Relaxed structures from a DFT study of Ga on Hf's site in HfZrO4 (P-1)

They can include metastable forms and reference structures, such as a clean host or a free molecule. Learned potentials proposed many of the starting structures, and made any amorphous part.

A periodic cell (GaHf11O48Zr12, charge -2, net moment 1 μB), relaxed in DD-RSH-CAM:
72
Lattice="-6.0065 5.1987 -5.2178 -6.0416 -5.2094 -5.2139 -3.3502 0.0228 10.493" pbc="T T T"
O -8.562 -0.923 -7.042
Zr -10.255 0.235 -6.73
Hf -7.352 -2.415 -6.276
Hf -7.334 2.832 -6.28
O -9.038 1.718 -5.973
O -10.957 -1.266 -5.326
O -6.435 -4.064 -5.249
O -6.237 1.306 -5.067
O -11.332 1.284 -5.011
O -8.14 -1.732 -4.41
O -8.067 3.511 -4.42
Hf -9.834 -2.829 -4.128
Hf -9.763 2.389 -4.094
Zr -6.89 -0.275 -3.686
Zr -12.056 -0.215 -3.664
O -8.588 0.89 -3.356
O -10.507 -1.351 -2.719
O -5.327 3.862 -2.73
O -5.428 -1.221 -2.554
O -5.795 1.378 -2.468
O -10.901 1.336 -2.435
O -5.931 -3.996 -2.302
O -7.749 -0.974 -1.82
O -12.803 -0.9 -1.787
O -2.52 -0.881 -1.816
O -7.68 4.263 -1.822
Zr -9.346 0.206 -1.487
Zr -4.255 0.194 -1.504
Zr -14.517 0.253 -1.455
Hf -6.446 -2.394 -1.069
Hf -6.458 2.831 -1.083
O -3.087 1.752 -0.791
O -8.19 -3.502 -0.738
O -8.152 1.691 -0.741
O -10.053 -1.28 -0.102
O -4.88 -1.277 -0.046
O -10.463 1.269 0.181
O -5.375 1.255 0.15
O -12.343 -1.728 0.833
O -7.23 -1.696 0.801
O -7.211 3.503 0.812
Hf -8.945 -2.808 1.113
Hf -8.915 2.392 1.129
Zr -0.841 -0.144 1.515
Zr -11.176 -0.225 1.588
Zr -6.033 -0.227 1.555
O -2.606 0.897 1.84
O -7.737 -4.291 1.866
O -12.839 0.866 1.914
O -7.723 0.905 1.862
O -9.586 -1.327 2.505
O -4.465 -1.348 2.53
O -9.571 3.877 2.538
O -10.048 -3.824 2.722
O -4.907 1.343 2.762
O -10.027 1.366 2.802
O -6.777 -0.899 3.432
Zr -3.315 0.228 3.721
Zr -8.492 0.232 3.764
Hf -5.548 -2.374 4.158
Hf -5.58 2.823 4.161
O -7.252 -3.51 4.462
O -7.27 1.708 4.486
O -3.957 -1.262 5.116
O -9.269 -1.144 5.086
O -9.073 3.925 5.151
O -4.467 1.274 5.363
O -6.206 -1.702 6.029
Ga -7.71 -2.834 6.27
Hf -8.033 2.406 6.376
Zr -5.128 -0.191 6.791
O -6.849 0.888 7.091

A periodic cell (GaHf11O48Zr12, charge -3), relaxed in DD-RSH-CAM:
72
Lattice="-6.0065 5.1987 -5.2178 -6.0416 -5.2094 -5.2139 -3.3502 0.0228 10.493" pbc="T T T"
O -8.55 -0.96 -7.031
Zr -10.232 0.227 -6.753
Hf -7.34 -2.418 -6.282
Hf -7.327 2.843 -6.285
O -9.027 1.717 -5.976
O -6.492 -4.114 -5.308
O -10.949 -1.266 -5.33
O -6.237 1.335 -5.07
O -11.327 1.295 -5.006
O -8.134 -1.744 -4.399
O -8.064 3.516 -4.427
Hf -9.83 -2.83 -4.131
Hf -9.767 2.395 -4.099
Zr -6.906 -0.255 -3.686
Zr -12.05 -0.217 -3.679
O -8.581 0.903 -3.36
O -10.502 -1.356 -2.731
O -5.318 3.86 -2.737
O -5.487 -1.144 -2.484
O -10.886 1.326 -2.458
O -5.792 1.405 -2.48
O -5.96 -4.031 -2.254
O -7.786 -0.987 -1.826
O -12.796 -0.917 -1.808
O -2.526 -0.885 -1.823
O -7.673 4.258 -1.836
Zr -9.355 0.208 -1.488
Zr -4.251 0.207 -1.504
Zr -14.499 0.262 -1.474
Hf -6.453 -2.393 -1.067
Hf -6.453 2.837 -1.09
O -8.202 -3.491 -0.762
O -8.142 1.689 -0.758
O -3.095 1.764 -0.798
O -10.05 -1.29 -0.119
O -4.87 -1.279 -0.035
O -5.374 1.257 0.144
O -10.457 1.268 0.165
O -12.325 -1.754 0.824
O -7.225 -1.704 0.804
O -7.193 3.487 0.804
Hf -8.947 -2.81 1.093
Hf -8.918 2.401 1.104
Zr -0.828 -0.141 1.502
Zr -11.173 -0.231 1.588
Zr -6.032 -0.222 1.55
O -7.758 -4.329 1.797
O -7.725 0.909 1.837
O -2.606 0.89 1.822
O -12.817 0.767 1.926
O -9.562 -1.328 2.495
O -4.47 -1.347 2.526
O -9.574 3.872 2.53
O -10.031 -3.804 2.698
O -4.909 1.339 2.748
O -10.033 1.374 2.787
O -6.781 -0.88 3.423
Zr -3.311 0.218 3.712
Zr -8.495 0.253 3.743
Hf -5.572 2.82 4.149
Hf -5.584 -2.385 4.164
O -7.229 -3.529 4.328
O -7.269 1.715 4.472
O -9.343 -1.063 5.043
O -3.879 -1.258 5.1
O -9.057 3.924 5.152
O -4.471 1.268 5.344
O -6.128 -1.676 5.987
Ga -7.866 -2.748 6.353
Hf -8.027 2.41 6.367
Zr -5.12 -0.197 6.773
O -6.855 0.882 7.084

A periodic cell (GaHf11O48Zr12, net moment 1 μB), relaxed in DD-RSH-CAM:
72
Lattice="-6.0065 5.1987 -5.2178 -6.0416 -5.2094 -5.2139 -3.3502 0.0228 10.493" pbc="T T T"
O -8.576 -0.897 -7.103
Zr -10.308 0.19 -6.636
Hf -7.381 -2.388 -6.297
Hf -7.351 2.826 -6.294
O -9.062 1.692 -6.028
O -10.956 -1.29 -5.303
O -6.228 1.293 -5.084
O -6.196 -3.839 -4.996
O -11.34 1.261 -4.997
O -8.161 -1.678 -4.467
O -8.101 3.517 -4.447
Hf -9.832 -2.838 -4.099
Hf -9.781 2.396 -4.102
Zr -6.91 -0.259 -3.701
Zr -12.065 -0.23 -3.637
O -8.598 0.902 -3.366
O -5.378 -1.493 -2.824
O -10.49 -1.354 -2.694
O -5.321 3.831 -2.712
O -5.792 1.3 -2.467
O -10.902 1.336 -2.421
O -5.911 -4.065 -2.268
O -12.804 -0.902 -1.782
O -7.654 -0.933 -1.835
O -2.542 -0.905 -1.841
O -7.693 4.238 -1.833
Zr -9.338 0.215 -1.495
Zr -4.223 0.203 -1.51
Zr -14.483 0.265 -1.413
Hf -6.458 -2.438 -1.103
Hf -6.477 2.797 -1.07
O -3.027 1.68 -0.754
O -8.188 -3.525 -0.726
O -8.155 1.68 -0.731
O -10.033 -1.277 -0.078
O -4.919 -1.285 -0.145
O -10.475 1.265 0.18
O -5.344 1.265 0.153
O -7.231 -1.711 0.787
O -12.393 -1.606 0.814
O -7.225 3.509 0.798
Hf -8.913 -2.838 1.131
Hf -8.927 2.404 1.131
Zr -6.047 -0.235 1.526
Zr -11.085 -0.246 1.554
Zr -0.854 -0.163 1.554
O -7.73 -4.292 1.902
O -7.727 0.92 1.871
O -2.58 0.92 1.868
O -12.933 1.09 1.862
O -9.594 -1.336 2.508
O -4.481 -1.341 2.49
O -9.588 3.866 2.538
O -10.042 -3.848 2.83
O -10.057 1.346 2.783
O -4.904 1.344 2.775
O -6.787 -0.893 3.409
Zr -3.334 0.215 3.727
Zr -8.453 0.264 3.748
Hf -5.586 -2.379 4.169
Hf -5.556 2.83 4.171
O -7.279 -3.467 4.507
O -7.256 1.729 4.506
O -4.026 -1.27 5.127
O -9.17 -1.206 5.098
O -9.139 3.989 5.162
O -4.465 1.286 5.407
O -6.362 -1.656 6.017
Ga -8.037 -2.561 6.131
Hf -8.028 2.408 6.374
Zr -5.155 -0.221 6.785
O -6.823 0.945 7.117
